Relaxed crystal structures

HoNi5Si2 (Immm), relaxed in r2SCAN:
{"group": "Immm", "cell": {"a": 3.547, "b": 6.507, "c": 8.997}, "sites": [["Ho", "2a", 0, 0, 0], ["Ni", "2d", 0.5, 0, 0.5], ["Ni", "8l", 0, 0.1885, 0.3521], ["Si", "4j", 0.5, 0, 0.2544]]}

Ho3CuSi2 (Pnma), relaxed in r2SCAN:
{"group": "Pnma", "cell": {"a": 11.176, "b": 4.125, "c": 11.324}, "sites": [["Ho", "4c", 0.0607, 0.25, 0.1219], ["Ho", "4c", 0.2092, 0.25, 0.8025], ["Ho", "4c", 0.3781, 0.25, 0.0606], ["Cu", "4c", 0.1326, 0.25, 0.3618], ["Si", "4c", 0.307, 0.25, 0.493], ["Si", "4c", 0.475, 0.25, 0.8155]]}

Ho2GaSi (P21/m), relaxed in PBEsol:
{"group": "P2_1/m", "cell": {"a": 5.671, "b": 3.883, "c": 8.243, "beta": 107.66}, "sites": [["Ho", "2e", 0.2058, 0.25, 0.4273], ["Ho", "2e", 0.7148, 0.25, 0.9317], ["Ga", "2e", 0.6338, 0.25, 0.2883], ["Si", "2e", 0.1378, 0.25, 0.7888]]}

HoTh2Si2 (P4/mbm), relaxed in r2SCAN:
{"group": "P4/mbm", "cell": {"a": 7.647, "c": 4.281}, "sites": [["Ho", "2a", 0, 0, 0], ["Th", "4h", 0.178, 0.678, 0.5], ["Si", "4g", 0.3824, 0.8824, 0]]}

Ho2Ni2Si (C2/c), relaxed in r2SCAN:
{"group": "C2/c", "cell": {"a": 8.987, "b": 5.292, "c": 7.474, "beta": 103.12}, "sites": [["Ho", "8f", 0.1514, 0.1329, 0.1523], ["Ni", "8f", 0.1282, 0.3714, 0.4998], ["Si", "4e", 0, 0.6351, 0.25]]}

Ho2CuSi3 (Fmmm), relaxed in r2SCAN:
{"group": "Fmmm", "cell": {"a": 7.925, "b": 8.059, "c": 13.743}, "sites": [["Ho", "8f", 0.25, 0.25, 0.25], ["Ho", "8h", 0, 0.2439, 0], ["Cu", "8i", 0, 0, 0.3333], ["Si", "8i", 0, 0, 0.1691], ["Si", "16n", 0.244, 0, 0.4154]]}

Ho3NiSi2 (Pnma), relaxed in r2SCAN:
{"group": "Pnma", "cell": {"a": 11.193, "b": 4.083, "c": 11.173}, "sites": [["Ho", "4c", 0.0595, 0.25, 0.1246], ["Ho", "4c", 0.2157, 0.25, 0.8027], ["Ho", "4c", 0.3823, 0.25, 0.0575], ["Ni", "4c", 0.1287, 0.25, 0.3645], ["Si", "4c", 0.3027, 0.25, 0.4934], ["Si", "4c", 0.4755, 0.25, 0.8132]]}
